Relaxed surfaces of LaPd2O4 (I41/a)

Miller indices refer to the conventional cell with roughly a = 5.9 Å, c = 10.3 Å. A slab's termination, or an adsorbate's site, needn't be the most stable one. Unless it was free, the lattice is the bulk crystal's, which may come from another functional.

A (211) slab (12 La, 48 O and 24 Pd atoms, net moment 6.7 μB), relaxed in RPBE:
84
Lattice="10.9061 0 0 1.7329 13.3903 0 0 0 23.5053" pbc="T T F"
Pd 3.842 8.883 8.096
O 6.239 3.307 8.649
O 2.326 6.129 8.639
O 7.111 10.059 8.564
O 3.15 12.849 8.619
O 10.367 5.546 8.9
La 9.381 10.586 8.943
O 11.201 12.245 8.861
La 8.506 3.923 8.975
O 5.133 7.697 9.04
O 8.281 1.448 9.097
Pd 1.217 4.564 9.146
Pd 7.124 8.041 9.084
O 9.11 8.14 9.11
Pd 2.038 11.271 9.061
Pd 0.688 1.167 9.211
Pd 6.306 1.294 9.183
Pd 1.555 7.835 9.234
O 4.357 0.928 9.27
O 3.803 10.289 9.442
La 4.75 5.031 9.486
La 5.792 11.926 9.517
O 10.886 3.003 9.557
O 2.923 3.569 9.576
O 11.71 9.699 9.574
O 7.13 6.021 9.689
O 8.123 12.67 9.737
Pd 9.173 0.17 10.383
Pd 10.034 6.869 10.389
O 1.222 1.08 11.141
O 2.087 7.85 11.203
La 3.565 1.927 11.283
O 8.373 4.071 11.282
O 9.291 10.732 11.304
La 4.469 8.605 11.432
O 6.274 10.313 11.531
O 5.394 3.609 11.553
Pd 7.527 5.887 11.72
O 4.165 6.062 11.684
Pd 2.979 12.532 11.734
O 5.019 12.709 11.679
Pd 7.135 2.522 11.753
O 10.984 5.725 11.826
Pd 2.118 5.902 11.772
Pd 8.001 9.217 11.753
O 11.837 12.372 11.822
Pd 8.475 12.547 11.786
O 8.875 1.435 11.953
O 9.729 8.121 11.974
La 11.533 9.829 12.074
O 5.897 0.973 12.224
La 10.704 3.116 12.223
O 6.712 7.702 12.201
O 3.01 10.584 12.302
O 2.141 3.963 12.364
Pd 5.096 4.874 13.122
Pd 5.969 11.565 13.116
O 7.879 5.764 13.768
O 8.872 12.413 13.816
O 0.44 1.475 13.93
O 3.383 2.041 13.948
O 4.292 8.735 13.931
La 9.519 0.013 14.019
La 10.21 6.508 13.988
O 1.294 8.145 14.063
O 9.912 4.116 14.235
Pd 7.964 3.75 14.322
Pd 2.676 3.877 14.294
Pd 3.542 10.599 14.272
Pd 2.147 0.48 14.36
O 5.989 3.596 14.409
Pd 3.059 7.163 14.444
O 6.892 10.294 14.395
Pd 8.879 10.393 14.421
La 5.764 1.121 14.531
O 10.869 10.737 14.466
O 4.801 6.189 14.644
La 6.622 7.848 14.562
O 5.636 12.888 14.606
O 8.031 1.737 14.856
O 1.947 5.585 14.887
O 8.891 8.376 14.942
O 2.771 12.305 14.866
Pd 1.255 9.551 15.41

A (211) slab with N added as an adsorbate (12 La, 1 N, 48 O and 24 Pd atoms, net moment 8.8 μB), relaxed in RPBE with the first 53 atoms held:
85
Lattice="10.9061 0 0 1.7329 13.3903 0 0 0 23.5053" pbc="T T F"
Pd 3.842 8.883 6.846
O 7.111 10.059 7.314
O 6.239 3.307 7.399
O 2.326 6.129 7.389
O 3.15 12.849 7.369
O 10.367 5.546 7.65
O 11.201 12.245 7.611
La 8.506 3.923 7.725
La 9.381 10.586 7.693
O 8.281 1.448 7.847
O 5.133 7.697 7.79
Pd 7.124 8.041 7.834
Pd 2.038 11.271 7.811
Pd 6.306 1.294 7.933
Pd 1.217 4.564 7.896
O 9.11 8.14 7.86
O 4.357 0.928 8.02
Pd 0.688 1.167 7.961
Pd 1.555 7.835 7.984
La 4.75 5.031 8.236
O 3.803 10.289 8.192
O 10.886 3.003 8.307
O 2.923 3.569 8.326
O 11.71 9.699 8.324
La 5.792 11.926 8.267
O 7.13 6.021 8.439
O 8.123 12.67 8.487
Pd 9.173 0.17 9.133
Pd 10.034 6.869 9.139
O 1.222 1.08 9.891
La 3.565 1.927 10.033
O 8.373 4.071 10.032
O 2.087 7.85 9.953
O 9.291 10.732 10.054
La 4.469 8.605 10.182
O 5.394 3.609 10.303
O 6.274 10.313 10.281
O 4.165 6.062 10.434
O 5.019 12.709 10.429
Pd 7.135 2.522 10.503
Pd 2.118 5.902 10.522
Pd 7.527 5.887 10.47
Pd 8.001 9.217 10.503
Pd 2.979 12.532 10.484
Pd 8.475 12.547 10.536
O 10.984 5.725 10.576
O 11.837 12.372 10.572
O 8.875 1.435 10.703
O 9.729 8.121 10.724
La 11.533 9.829 10.824
O 5.897 0.973 10.974
La 10.704 3.116 10.973
O 6.712 7.702 10.951
O 2.145 3.954 11.098
O 3.067 10.6 11.085
Pd 5.084 4.855 11.87
Pd 5.951 11.56 11.861
O 7.844 5.752 12.522
O 8.842 12.41 12.572
O 0.439 1.528 12.668
O 3.395 2.032 12.702
La 10.175 6.531 12.744
O 4.215 8.655 12.685
La 11.248 13.38 12.769
O 1.181 8.086 12.87
Pd 2.643 3.838 13.039
O 9.883 4.109 12.99
Pd 2.129 0.506 13.074
Pd 7.952 3.737 13.074
Pd 2.982 7.062 13.141
O 6.84 10.291 13.138
Pd 3.458 10.533 13.134
O 5.978 3.573 13.156
Pd 8.809 10.398 13.16
O 10.797 10.689 13.187
La 5.766 1.106 13.287
La 6.556 7.823 13.32
O 5.6 12.892 13.319
O 4.748 6.138 13.376
O 2.655 12.401 13.461
O 8.025 1.734 13.607
O 1.894 5.509 13.648
O 8.814 8.37 13.69
Pd 12.097 9.547 14.289
N 2.788 10.097 14.832

A (211) slab with N added as an adsorbate (12 La, 1 N, 48 O and 24 Pd atoms, net moment 4.1 μB), relaxed in RPBE with the first 53 atoms held:
85
Lattice="10.9061 0 0 1.7329 13.3903 0 0 0 23.5053" pbc="T T F"
Pd 3.842 8.883 6.846
O 7.111 10.059 7.314
O 6.239 3.307 7.399
O 2.326 6.129 7.389
O 3.15 12.849 7.369
O 10.367 5.546 7.65
O 11.201 12.245 7.611
La 8.506 3.923 7.725
La 9.381 10.586 7.693
O 8.281 1.448 7.847
O 5.133 7.697 7.79
Pd 7.124 8.041 7.834
Pd 2.038 11.271 7.811
Pd 6.306 1.294 7.933
Pd 1.217 4.564 7.896
O 9.11 8.14 7.86
O 4.357 0.928 8.02
Pd 0.688 1.167 7.961
Pd 1.555 7.835 7.984
La 4.75 5.031 8.236
O 3.803 10.289 8.192
O 10.886 3.003 8.307
O 2.923 3.569 8.326
O 11.71 9.699 8.324
La 5.792 11.926 8.267
O 7.13 6.021 8.439
O 8.123 12.67 8.487
Pd 9.173 0.17 9.133
Pd 10.034 6.869 9.139
O 1.222 1.08 9.891
La 3.565 1.927 10.033
O 8.373 4.071 10.032
O 2.087 7.85 9.953
O 9.291 10.732 10.054
La 4.469 8.605 10.182
O 5.394 3.609 10.303
O 6.274 10.313 10.281
O 4.165 6.062 10.434
O 5.019 12.709 10.429
Pd 7.135 2.522 10.503
Pd 2.118 5.902 10.522
Pd 7.527 5.887 10.47
Pd 8.001 9.217 10.503
Pd 2.979 12.532 10.484
Pd 8.475 12.547 10.536
O 10.984 5.725 10.576
O 11.837 12.372 10.572
O 8.875 1.435 10.703
O 9.729 8.121 10.724
La 11.533 9.829 10.824
O 5.897 0.973 10.974
La 10.704 3.116 10.973
O 6.712 7.702 10.951
O 2.079 3.925 11.118
O 3.006 10.592 11.055
Pd 5.08 4.877 11.866
Pd 5.936 11.545 11.865
O 8.072 5.614 12.53
O 8.783 12.386 12.591
La 10.24 6.686 12.73
O 4.291 8.726 12.68
La 10.984 13.246 12.723
O 3.305 2.088 12.847
O 1.279 8.254 12.792
Pd 3.549 10.612 13.02
O 5.976 3.569 13.136
Pd 2.431 3.906 13.121
Pd 7.952 3.582 13.155
Pd 2.99 7.192 13.162
O 6.828 10.231 13.156
Pd 8.813 10.364 13.187
O 10.809 10.768 13.216
Pd 2.156 0.51 13.312
La 5.645 1.131 13.299
O 0.317 1.775 13.282
La 6.572 7.789 13.294
O 4.718 6.16 13.397
O 5.601 12.854 13.387
O 10.291 3.763 13.471
O 1.736 5.691 13.622
O 2.743 12.317 13.621
O 7.95 1.583 13.685
O 8.874 8.35 13.687
N 0.411 3.005 13.842
Pd 1.275 9.645 14.17

A (211) slab with O added as an adsorbate (12 La, 49 O and 24 Pd atoms, net moment 8.3 μB), relaxed in RPBE with the first 53 atoms held:
85
Lattice="10.9061 0 0 1.7329 13.3903 0 0 0 23.5053" pbc="T T F"
Pd 3.842 8.883 6.846
O 7.111 10.059 7.314
O 6.239 3.307 7.399
O 2.326 6.129 7.389
O 3.15 12.849 7.369
O 10.367 5.546 7.65
O 11.201 12.245 7.611
La 8.506 3.923 7.725
La 9.381 10.586 7.693
O 8.281 1.448 7.847
O 5.133 7.697 7.79
Pd 7.124 8.041 7.834
Pd 2.038 11.271 7.811
Pd 6.306 1.294 7.933
Pd 1.217 4.564 7.896
O 9.11 8.14 7.86
O 4.357 0.928 8.02
Pd 0.688 1.167 7.961
Pd 1.555 7.835 7.984
La 4.75 5.031 8.236
O 3.803 10.289 8.192
O 10.886 3.003 8.307
O 2.923 3.569 8.326
O 11.71 9.699 8.324
La 5.792 11.926 8.267
O 7.13 6.021 8.439
O 8.123 12.67 8.487
Pd 9.173 0.17 9.133
Pd 10.034 6.869 9.139
O 1.222 1.08 9.891
La 3.565 1.927 10.033
O 8.373 4.071 10.032
O 2.087 7.85 9.953
O 9.291 10.732 10.054
La 4.469 8.605 10.182
O 5.394 3.609 10.303
O 6.274 10.313 10.281
O 4.165 6.062 10.434
O 5.019 12.709 10.429
Pd 7.135 2.522 10.503
Pd 2.118 5.902 10.522
Pd 7.527 5.887 10.47
Pd 8.001 9.217 10.503
Pd 2.979 12.532 10.484
Pd 8.475 12.547 10.536
O 10.984 5.725 10.576
O 11.837 12.372 10.572
O 8.875 1.435 10.703
O 9.729 8.121 10.724
La 11.533 9.829 10.824
O 5.897 0.973 10.974
La 10.704 3.116 10.973
O 6.712 7.702 10.951
O 2.144 3.953 11.099
O 3.081 10.608 11.073
Pd 5.069 4.857 11.871
Pd 5.934 11.545 11.873
O 7.839 5.75 12.522
O 4.222 8.667 12.649
O 8.861 12.388 12.572
O 0.422 1.511 12.669
O 3.376 2.047 12.724
La 9.508 0.012 12.759
La 10.169 6.529 12.751
O 1.182 8.138 12.86
Pd 2.614 3.854 13.046
O 9.875 4.111 12.985
Pd 2.134 0.5 13.069
Pd 7.941 3.739 13.07
Pd 2.959 7.102 13.146
O 6.837 10.273 13.138
Pd 3.527 10.553 13.065
O 5.966 3.576 13.156
Pd 8.813 10.357 13.179
O 10.802 10.581 13.191
La 5.761 1.107 13.288
La 6.539 7.81 13.331
O 5.611 12.894 13.324
O 4.71 6.141 13.379
O 2.691 12.357 13.42
O 8.016 1.729 13.601
O 1.853 5.541 13.627
O 8.791 8.339 13.702
Pd 1.385 9.641 14.159
O 3.035 10.061 14.98

A (211) slab with CO added as an adsorbate (1 C, 12 La, 49 O and 24 Pd atoms, net moment 7.2 μB), relaxed in RPBE with the first 53 atoms held:
86
Lattice="10.9061 0 0 1.7329 13.3903 0 0 0 23.5053" pbc="T T F"
Pd 3.842 8.883 6.846
O 7.111 10.059 7.314
O 6.239 3.307 7.399
O 2.326 6.129 7.389
O 3.15 12.849 7.369
O 10.367 5.546 7.65
O 11.201 12.245 7.611
La 8.506 3.923 7.725
La 9.381 10.586 7.693
O 8.281 1.448 7.847
O 5.133 7.697 7.79
Pd 7.124 8.041 7.834
Pd 2.038 11.271 7.811
Pd 6.306 1.294 7.933
Pd 1.217 4.564 7.896
O 9.11 8.14 7.86
O 4.357 0.928 8.02
Pd 0.688 1.167 7.961
Pd 1.555 7.835 7.984
La 4.75 5.031 8.236
O 3.803 10.289 8.192
O 10.886 3.003 8.307
O 2.923 3.569 8.326
O 11.71 9.699 8.324
La 5.792 11.926 8.267
O 7.13 6.021 8.439
O 8.123 12.67 8.487
Pd 9.173 0.17 9.133
Pd 10.034 6.869 9.139
O 1.222 1.08 9.891
La 3.565 1.927 10.033
O 8.373 4.071 10.032
O 2.087 7.85 9.953
O 9.291 10.732 10.054
La 4.469 8.605 10.182
O 5.394 3.609 10.303
O 6.274 10.313 10.281
O 4.165 6.062 10.434
O 5.019 12.709 10.429
Pd 7.135 2.522 10.503
Pd 2.118 5.902 10.522
Pd 7.527 5.887 10.47
Pd 8.001 9.217 10.503
Pd 2.979 12.532 10.484
Pd 8.475 12.547 10.536
O 10.984 5.725 10.576
O 11.837 12.372 10.572
O 8.875 1.435 10.703
O 9.729 8.121 10.724
La 11.533 9.829 10.824
O 5.897 0.973 10.974
La 10.704 3.116 10.973
O 6.712 7.702 10.951
O 2.142 3.961 11.109
O 3.016 10.589 11.061
Pd 5.088 4.877 11.875
Pd 5.981 11.573 11.857
O 7.879 5.766 12.519
O 8.888 12.406 12.566
O 0.433 1.472 12.677
O 3.375 2.057 12.711
La 10.225 6.522 12.734
O 4.283 8.734 12.682
O 1.26 8.2 12.758
La 11.252 13.377 12.774
Pd 2.649 3.889 13.044
O 9.906 4.112 12.983
Pd 3.527 10.587 13.032
Pd 2.145 0.485 13.095
Pd 7.963 3.749 13.071
O 6.909 10.3 13.122
O 5.988 3.603 13.162
Pd 3.022 7.175 13.169
Pd 8.892 10.385 13.169
O 10.874 10.66 13.196
La 5.767 1.13 13.283
La 6.617 7.833 13.311
O 5.644 12.901 13.339
O 4.773 6.197 13.395
O 8.031 1.735 13.598
O 1.893 5.604 13.608
O 2.773 12.313 13.582
O 8.886 8.376 13.701
Pd 1.275 9.381 14.318
C 1.36 10.391 15.909
O 12.283 11.013 16.881

A (211) slab with CO added as an adsorbate (1 C, 12 La, 49 O and 24 Pd atoms, net moment 7 μB), relaxed in RPBE with the first 53 atoms held:
86
Lattice="10.9061 0 0 1.7329 13.3903 0 0 0 23.5053" pbc="T T F"
Pd 3.842 8.883 6.846
O 7.111 10.059 7.314
O 6.239 3.307 7.399
O 2.326 6.129 7.389
O 3.15 12.849 7.369
O 10.367 5.546 7.65
O 11.201 12.245 7.611
La 8.506 3.923 7.725
La 9.381 10.586 7.693
O 8.281 1.448 7.847
O 5.133 7.697 7.79
Pd 7.124 8.041 7.834
Pd 2.038 11.271 7.811
Pd 6.306 1.294 7.933
Pd 1.217 4.564 7.896
O 9.11 8.14 7.86
O 4.357 0.928 8.02
Pd 0.688 1.167 7.961
Pd 1.555 7.835 7.984
La 4.75 5.031 8.236
O 3.803 10.289 8.192
O 10.886 3.003 8.307
O 2.923 3.569 8.326
O 11.71 9.699 8.324
La 5.792 11.926 8.267
O 7.13 6.021 8.439
O 8.123 12.67 8.487
Pd 9.173 0.17 9.133
Pd 10.034 6.869 9.139
O 1.222 1.08 9.891
La 3.565 1.927 10.033
O 8.373 4.071 10.032
O 2.087 7.85 9.953
O 9.291 10.732 10.054
La 4.469 8.605 10.182
O 5.394 3.609 10.303
O 6.274 10.313 10.281
O 4.165 6.062 10.434
O 5.019 12.709 10.429
Pd 7.135 2.522 10.503
Pd 2.118 5.902 10.522
Pd 7.527 5.887 10.47
Pd 8.001 9.217 10.503
Pd 2.979 12.532 10.484
Pd 8.475 12.547 10.536
O 10.984 5.725 10.576
O 11.837 12.372 10.572
O 8.875 1.435 10.703
O 9.729 8.121 10.724
La 11.533 9.829 10.824
O 5.897 0.973 10.974
La 10.704 3.116 10.973
O 6.712 7.702 10.951
O 2.133 3.96 11.114
O 3.024 10.608 11.127
Pd 5.08 4.88 11.869
Pd 5.977 11.564 11.863
O 7.901 5.769 12.514
O 4.309 8.607 12.607
O 8.787 12.419 12.582
O 0.476 1.378 12.728
O 3.397 2.075 12.674
La 9.328 0.037 12.77
La 10.287 6.551 12.771
O 1.18 8.141 12.947
O 9.909 4.065 12.965
O 10.837 10.788 13.023
Pd 7.954 3.768 13.065
Pd 2.628 3.888 13.059
Pd 3.749 10.431 13.062
Pd 2.208 0.548 13.196
O 5.98 3.627 13.161
Pd 2.968 7.134 13.174
O 6.857 10.264 13.151
Pd 8.845 10.393 13.157
La 5.713 1.163 13.297
La 6.651 7.781 13.314
O 4.736 6.164 13.38
O 5.655 12.905 13.372
O 7.972 1.761 13.595
O 1.867 5.571 13.672
O 8.874 8.386 13.682
O 2.972 12.148 13.958
Pd 1.425 9.866 14.098
C 1.887 11.76 14.649
O 12.056 12.554 15.242

A (211) slab with CO added as an adsorbate (1 C, 12 La, 49 O and 24 Pd atoms, net moment 5 μB), relaxed in RPBE with the first 53 atoms held:
86
Lattice="10.9061 0 0 1.7329 13.3903 0 0 0 23.5053" pbc="T T F"
Pd 3.842 8.883 6.846
O 7.111 10.059 7.314
O 6.239 3.307 7.399
O 2.326 6.129 7.389
O 3.15 12.849 7.369
O 10.367 5.546 7.65
O 11.201 12.245 7.611
La 8.506 3.923 7.725
La 9.381 10.586 7.693
O 8.281 1.448 7.847
O 5.133 7.697 7.79
Pd 7.124 8.041 7.834
Pd 2.038 11.271 7.811
Pd 6.306 1.294 7.933
Pd 1.217 4.564 7.896
O 9.11 8.14 7.86
O 4.357 0.928 8.02
Pd 0.688 1.167 7.961
Pd 1.555 7.835 7.984
La 4.75 5.031 8.236
O 3.803 10.289 8.192
O 10.886 3.003 8.307
O 2.923 3.569 8.326
O 11.71 9.699 8.324
La 5.792 11.926 8.267
O 7.13 6.021 8.439
O 8.123 12.67 8.487
Pd 9.173 0.17 9.133
Pd 10.034 6.869 9.139
O 1.222 1.08 9.891
La 3.565 1.927 10.033
O 8.373 4.071 10.032
O 2.087 7.85 9.953
O 9.291 10.732 10.054
La 4.469 8.605 10.182
O 5.394 3.609 10.303
O 6.274 10.313 10.281
O 4.165 6.062 10.434
O 5.019 12.709 10.429
Pd 7.135 2.522 10.503
Pd 2.118 5.902 10.522
Pd 7.527 5.887 10.47
Pd 8.001 9.217 10.503
Pd 2.979 12.532 10.484
Pd 8.475 12.547 10.536
O 10.984 5.725 10.576
O 11.837 12.372 10.572
O 8.875 1.435 10.703
O 9.729 8.121 10.724
La 11.533 9.829 10.824
O 5.897 0.973 10.974
La 10.704 3.116 10.973
O 6.712 7.702 10.951
O 3.006 10.596 11.064
O 2.09 3.938 11.157
Pd 5.121 4.895 11.851
Pd 5.964 11.565 11.858
O 8.053 5.668 12.519
O 8.83 12.401 12.585
La 10.259 6.647 12.741
O 4.327 8.776 12.688
La 11.059 13.275 12.729
O 3.399 2.086 12.807
O 1.313 8.218 12.805
Pd 3.577 10.647 13.021
O 0.256 1.79 13.129
O 5.997 3.587 13.12
Pd 7.961 3.638 13.142
Pd 2.693 3.938 13.082
O 6.885 10.268 13.148
Pd 3.075 7.217 13.174
Pd 8.871 10.385 13.181
O 10.864 10.769 13.216
Pd 2.189 0.544 13.278
La 5.706 1.134 13.308
O 10.123 3.782 13.335
La 6.63 7.837 13.303
O 4.819 6.216 13.374
O 5.63 12.872 13.379
O 1.932 5.654 13.604
O 2.771 12.367 13.587
O 7.992 1.628 13.659
O 8.946 8.36 13.669
C 10.818 2.794 13.995
Pd 1.305 9.623 14.166
O 11.119 2.836 15.171

A (211) slab with C added as an adsorbate (1 C, 12 La, 48 O and 24 Pd atoms, net moment 8.3 μB), relaxed in RPBE with the first 53 atoms held:
85
Lattice="10.9061 0 0 1.7329 13.3903 0 0 0 23.5053" pbc="T T F"
Pd 3.842 8.883 6.846
O 7.111 10.059 7.314
O 6.239 3.307 7.399
O 2.326 6.129 7.389
O 3.15 12.849 7.369
O 10.367 5.546 7.65
O 11.201 12.245 7.611
La 8.506 3.923 7.725
La 9.381 10.586 7.693
O 8.281 1.448 7.847
O 5.133 7.697 7.79
Pd 7.124 8.041 7.834
Pd 2.038 11.271 7.811
Pd 6.306 1.294 7.933
Pd 1.217 4.564 7.896
O 9.11 8.14 7.86
O 4.357 0.928 8.02
Pd 0.688 1.167 7.961
Pd 1.555 7.835 7.984
La 4.75 5.031 8.236
O 3.803 10.289 8.192
O 10.886 3.003 8.307
O 2.923 3.569 8.326
O 11.71 9.699 8.324
La 5.792 11.926 8.267
O 7.13 6.021 8.439
O 8.123 12.67 8.487
Pd 9.173 0.17 9.133
Pd 10.034 6.869 9.139
O 1.222 1.08 9.891
La 3.565 1.927 10.033
O 8.373 4.071 10.032
O 2.087 7.85 9.953
O 9.291 10.732 10.054
La 4.469 8.605 10.182
O 5.394 3.609 10.303
O 6.274 10.313 10.281
O 4.165 6.062 10.434
O 5.019 12.709 10.429
Pd 7.135 2.522 10.503
Pd 2.118 5.902 10.522
Pd 7.527 5.887 10.47
Pd 8.001 9.217 10.503
Pd 2.979 12.532 10.484
Pd 8.475 12.547 10.536
O 10.984 5.725 10.576
O 11.837 12.372 10.572
O 8.875 1.435 10.703
O 9.729 8.121 10.724
La 11.533 9.829 10.824
O 5.897 0.973 10.974
La 10.704 3.116 10.973
O 6.712 7.702 10.951
O 2.143 3.95 11.093
O 3.022 10.592 11.107
Pd 5.078 4.851 11.869
Pd 5.94 11.554 11.859
O 7.851 5.753 12.523
O 8.8 12.423 12.575
O 0.421 1.506 12.676
O 3.37 2.015 12.695
La 10.197 6.527 12.742
O 4.234 8.654 12.68
La 11.234 13.386 12.76
O 1.218 8.092 12.883
Pd 2.62 3.824 13.037
O 9.885 4.107 12.986
Pd 2.112 0.485 13.092
Pd 7.948 3.738 13.072
Pd 2.985 7.063 13.129
O 6.801 10.275 13.143
O 5.973 3.571 13.154
Pd 8.773 10.408 13.15
Pd 3.462 10.533 13.19
O 10.743 10.722 13.162
La 5.756 1.105 13.285
La 6.565 7.815 13.316
O 5.582 12.875 13.321
O 4.739 6.131 13.375
O 8.013 1.727 13.607
O 1.883 5.507 13.633
O 2.652 12.388 13.566
O 8.829 8.384 13.684
Pd 11.941 9.592 14.345
C 2.744 9.857 14.744

A (211) slab with C added as an adsorbate (1 C, 12 La, 48 O and 24 Pd atoms, net moment 3.1 μB), relaxed in RPBE with the first 53 atoms held:
85
Lattice="10.9061 0 0 1.7329 13.3903 0 0 0 23.5053" pbc="T T F"
Pd 3.842 8.883 6.846
O 7.111 10.059 7.314
O 6.239 3.307 7.399
O 2.326 6.129 7.389
O 3.15 12.849 7.369
O 10.367 5.546 7.65
O 11.201 12.245 7.611
La 8.506 3.923 7.725
La 9.381 10.586 7.693
O 8.281 1.448 7.847
O 5.133 7.697 7.79
Pd 7.124 8.041 7.834
Pd 2.038 11.271 7.811
Pd 6.306 1.294 7.933
Pd 1.217 4.564 7.896
O 9.11 8.14 7.86
O 4.357 0.928 8.02
Pd 0.688 1.167 7.961
Pd 1.555 7.835 7.984
La 4.75 5.031 8.236
O 3.803 10.289 8.192
O 10.886 3.003 8.307
O 2.923 3.569 8.326
O 11.71 9.699 8.324
La 5.792 11.926 8.267
O 7.13 6.021 8.439
O 8.123 12.67 8.487
Pd 9.173 0.17 9.133
Pd 10.034 6.869 9.139
O 1.222 1.08 9.891
La 3.565 1.927 10.033
O 8.373 4.071 10.032
O 2.087 7.85 9.953
O 9.291 10.732 10.054
La 4.469 8.605 10.182
O 5.394 3.609 10.303
O 6.274 10.313 10.281
O 4.165 6.062 10.434
O 5.019 12.709 10.429
Pd 7.135 2.522 10.503
Pd 2.118 5.902 10.522
Pd 7.527 5.887 10.47
Pd 8.001 9.217 10.503
Pd 2.979 12.532 10.484
Pd 8.475 12.547 10.536
O 10.984 5.725 10.576
O 11.837 12.372 10.572
O 8.875 1.435 10.703
O 9.729 8.121 10.724
La 11.533 9.829 10.824
O 5.897 0.973 10.974
La 10.704 3.116 10.973
O 6.712 7.702 10.951
O 2.998 10.596 11.067
O 2.043 3.908 11.157
Pd 5.082 4.889 11.871
Pd 5.966 11.557 11.853
O 7.976 5.793 12.522
O 8.874 12.509 12.646
La 10.257 6.737 12.709
O 4.314 8.746 12.669
La 11.214 13.009 12.685
O 3.416 2.058 12.807
O 1.312 8.207 12.764
Pd 3.553 10.607 13.029
Pd 2.629 3.919 13.091
La 5.564 1.114 13.221
O 5.98 3.611 13.177
Pd 3.044 7.185 13.168
O 6.881 10.293 13.171
Pd 8.868 10.433 13.221
O 10.895 10.737 13.232
Pd 2.189 0.505 13.299
Pd 7.9 3.939 13.345
La 6.592 7.88 13.301
O 10.896 1.704 13.365
O 4.789 6.206 13.404
O 5.652 12.873 13.397
O 10.022 3.769 13.529
O 1.864 5.632 13.635
O 2.737 12.328 13.62
C 9.927 2.473 13.743
O 8.945 8.41 13.674
O 8.79 1.983 14.145
Pd 1.332 9.535 14.21

A (211) slab (8 La, 32 O and 16 Pd atoms, net moment 5.7 μB), relaxed in r2SCAN with the first 26 atoms held:
56
Lattice="6.6438 0 0 -1.3098 10.6246 0 0 0 25.2431" pbc="T T F"
O 4.334 6.353 10.562
La 0.335 1.909 10.676
O 5.116 3.522 10.712
Pd 3.322 0 10.997
O 2.888 1.955 10.955
Pd -0.655 5.312 10.997
Pd 2.667 5.312 10.997
O 2.446 8.67 11.039
O 0.218 7.103 11.282
La 4.999 8.716 11.318
O 1 4.272 11.432
O 5.22 0.284 11.604
Pd 3.993 2.989 12.282
O 2.766 5.694 12.961
O 0.341 1.706 13.132
La 1.677 7.887 13.246
O -0.187 9.5 13.282
O 4.23 7.933 13.526
Pd 1.996 0.666 13.568
Pd 5.318 0.666 13.568
O 5.097 4.023 13.61
Pd 4.663 5.978 13.568
O 2.87 2.456 13.853
La 1.006 4.069 13.889
O 2.342 10.25 14.003
O -0.083 6.262 14.174
O 5.349 4.335 7.901
O 3.012 0.236 8.049
La 4.415 6.47 8.232
O 2.596 8.105 8.21
Pd 0.649 4.592 8.425
O 1.179 2.785 8.512
O 0.249 6.491 8.498
Pd 0.111 9.856 8.521
Pd 3.367 9.93 8.471
La 3.753 2.675 8.752
O 5.058 8.869 8.798
O 5.491 1.05 8.871
O 2.601 4.938 8.982
Pd 1.394 7.583 9.708
O 0.112 10.314 10.436
Pd 5.275 9.052 14.859
O 5.42 1.095 15.578
La 4.29 3.25 15.787
O 2.451 4.953 15.798
O 1.557 7.85 15.752
Pd -0.188 6.9 16.046
O -0.2 10.117 16.09
Pd 0.741 1.417 16.163
O 0.121 3.317 16.248
Pd 3.225 6.77 16.168
La 2.233 10.167 16.337
O 4.074 8.558 16.398
O 4.91 5.805 16.555
O 2.677 1.739 16.693
Pd 1.063 4.809 17.119

A (101) slab (4 La, 16 O and 8 Pd atoms, net moment 3.1 μB), relaxed in r2SCAN with the first 12 atoms held:
28
Lattice="5.9353 0 0 -2.9677 5.9442 0 0 0 25.3798" pbc="T T F"
O 3.226 2.471 11.178
Pd 1.484 1.49 11.301
Pd 0 4.463 11.301
Pd 2.968 4.463 11.301
O 5.677 0.51 11.424
O 0.596 2.91 12.417
O 0.258 5.568 12.963
La 4.451 1.865 13.229
O 3.563 4.275 13.204
Pd 1.484 0.009 13.872
O 2.372 1.687 14.54
La 1.484 4.097 14.515
O 3.287 2.642 7.919
O 0.654 1.105 8.138
La -1.677 4.831 8.294
Pd 1.484 2.863 8.755
La 4.488 1.232 9.371
O 2.253 4.653 9.373
O -0.28 3.373 9.605
O 2.399 0.065 10.173
O 5.655 0.349 14.741
O -0.529 2.984 15.389
O 0.211 5.47 16.301
Pd -0.046 1.37 16.435
Pd 3.014 1.455 16.415
Pd -1.443 4.434 16.458
O 2.853 3.372 16.569
O -2.309 5.896 17.426

A (112) slab (8 La, 32 O and 16 Pd atoms, net moment 4.7 μB), relaxed in r2SCAN with the first 23 atoms held:
56
Lattice="6.6438 0 0 0 8.3938 0 0 0 29.2853" pbc="T T F"
O 4.565 5.85 12.074
O 2.997 3.386 12.417
O 0.449 1.288 13.048
La 3.002 1.049 13.201
Pd 1.341 4.197 13.201
Pd 4.663 4.197 13.201
La 6.324 7.345 13.201
O 2.233 7.106 13.353
O 6.33 5.008 13.985
O 4.762 2.544 14.327
O 4.461 7.949 14.697
Pd 0.016 2.098 14.827
Pd 3.338 6.295 14.827
O 2.215 4.642 14.958
O 1.914 1.653 15.328
O 0.345 7.583 15.67
O 4.442 5.485 16.302
Pd 2.012 0 16.454
Pd 5.334 0 16.454
La 3.673 3.148 16.454
La 0.351 5.246 16.454
O 6.226 2.909 16.607
O 3.679 0.811 17.238
O 3.459 2.179 7.982
Pd 5.229 1.927 8.475
O 0.442 1.627 8.857
O 5.583 7.589 9.202
O 3.138 5.321 9.827
La 2.387 3.076 9.918
Pd 0.641 8.39 9.948
La 5.523 5.345 10.044
O 4.887 2.957 10.127
Pd 3.936 8.272 10.068
O 2.307 0.774 10.77
O 0.753 6.694 11.01
O 0.478 3.769 11.397
Pd 5.988 2.126 11.593
Pd 2.642 6.23 11.564
O 4.877 0.461 11.747
O 2.042 6.75 17.588
O 1.857 3.714 17.92
Pd 0.694 2.093 18.122
Pd 3.936 6.312 18.065
O 6.138 0.491 18.249
O 5.834 5.945 18.578
O 4.456 3.344 18.972
O 1.837 1.258 19.572
Pd 2.778 4.249 19.634
Pd 6.16 4.217 19.563
La 4.195 1.042 19.653
La 0.876 7.466 19.707
O 3.403 7.162 19.823
O 1.107 5.031 20.295
O 5.631 8.028 21.082
Pd 4.56 6.412 21.224
O 3.72 4.739 21.273
